Relaxed crystal structures

NiRh (P4/mmm), relaxed in r2SCAN:
{"group": "P4/mmm", "cell": {"a": 2.616, "c": 3.642}, "sites": [["Rh", "1a", 0, 0, 0], ["Ni", "1d", 0.5, 0.5, 0.5]]}
